Relaxed point defects in VAl2O4 (Imma)

Each is one defect in a periodic cell, named by the atoms that it adds and removes. Nearby atoms may have rearranged, and its site needn't be the most stable one. Unless it was free, the lattice is the bulk crystal's, which may come from another functional.

One V vacancy (Al32O64V15, net moment 1 μB), relaxed in r2SCAN+U:
111
Lattice="0 -11.1857 0 -5.8567 16.7785 -8.2096 5.8587 -5.5928 -8.211" pbc="T T T"
V 0.002 2.672 -16.392
Al 1.419 -1.294 -14.409
Al -1.459 4.2 -14.353
Al 1.462 4.2 -14.354
O 0.002 8.481 -14.385
Al -1.415 9.892 -14.409
O 0.002 -0.059 -14.292
O 0.002 2.868 -14.345
O 0.002 5.52 -14.334
Al 0.002 7.018 -13.267
Al 0.002 1.376 -13.249
O 1.397 -1.401 -12.489
O -1.388 4.193 -12.477
O 1.391 4.193 -12.477
O -1.394 9.784 -12.489
V 2.931 -0.006 -12.312
V -2.927 11.18 -12.312
O 1.392 -4.193 -12.16
O -1.389 6.993 -12.161
O -1.397 1.402 -12.14
O 1.4 1.402 -12.14
Al 0.001 -1.396 -11.39
Al 0.001 4.202 -11.367
Al 1.474 -4.183 -10.262
O 0.001 -2.87 -10.306
O 0.001 0.08 -10.301
Al -1.465 1.4 -10.258
Al 1.468 1.4 -10.259
O 0.001 2.722 -10.298
O 0.001 5.68 -10.302
Al -1.471 7.003 -10.262
O 2.945 -8.479 -10.218
O 2.94 -5.525 -10.212
O 2.925 -2.888 -10.221
O 2.961 0.074 -10.199
O -2.942 2.707 -10.217
O -2.938 5.661 -10.211
O -2.921 8.298 -10.221
O -2.959 11.26 -10.199
Al 2.95 -1.429 -9.155
Al -2.947 9.757 -9.154
Al 2.959 -6.996 -9.141
Al -2.957 4.19 -9.14
O 4.401 -9.735 -8.358
O 1.545 -4.195 -8.367
O 4.367 -4.132 -8.355
O -1.551 1.398 -8.37
O 1.552 1.397 -8.371
O -1.543 6.991 -8.366
O -4.366 7.055 -8.355
O -4.399 12.637 -8.357
V 0.001 -2.796 -8.214
V 0.001 0 -8.21
V 0.001 2.796 -8.207
V 0.001 5.593 -8.21
O 4.401 -12.637 -8.063
O 4.368 -7.055 -8.066
O 1.545 -6.991 -8.054
O 1.553 -1.398 -8.051
O -4.365 4.132 -8.065
O -1.543 4.195 -8.053
O -4.399 9.735 -8.063
O -1.55 -1.397 -8.05
Al 2.949 -9.757 -7.267
Al 2.959 -4.19 -7.28
Al -2.948 1.429 -7.266
Al -2.957 6.996 -7.28
O 2.961 -11.26 -6.222
O 2.923 -8.298 -6.2
Al 1.473 -7.003 -6.158
O 2.94 -5.661 -6.21
O 2.944 -2.707 -6.204
Al -1.466 -1.4 -6.162
Al 1.467 -1.4 -6.162
O -2.959 -0.074 -6.221
O -2.923 2.888 -6.199
Al -1.472 4.183 -6.158
O -2.938 5.525 -6.209
O -2.943 8.479 -6.203
O 0.001 -5.68 -6.118
O 0.001 -2.722 -6.123
O 0.001 -0.08 -6.119
O 0.001 2.87 -6.115
Al 0.001 -4.202 -5.054
Al 0.001 1.396 -5.03
O 1.391 -6.993 -4.26
O -1.398 -1.402 -4.281
O 1.399 -1.402 -4.28
O -1.39 4.193 -4.26
V 2.929 -11.18 -4.109
V 2.929 -8.389 -4.105
V 2.929 -2.796 -4.105
V -2.929 0.006 -4.109
V -2.928 2.796 -4.105
V -2.928 8.389 -4.105
O 1.396 -9.784 -3.931
O -1.389 -4.193 -3.943
O 1.39 -4.193 -3.943
O -1.395 1.401 -3.931
Al 0 -7.018 -3.153
Al 0 -1.376 -3.171
O 0 -5.52 -2.087
Al -1.46 -4.2 -2.067
Al 1.461 -4.2 -2.067
O 0 -2.868 -2.075
O 0 0.059 -2.128
Al 1.417 -9.892 -2.012
O 0 -8.481 -2.036
Al -1.417 1.294 -2.011
V 0 -5.593 0
V 0 -2.672 -0.028
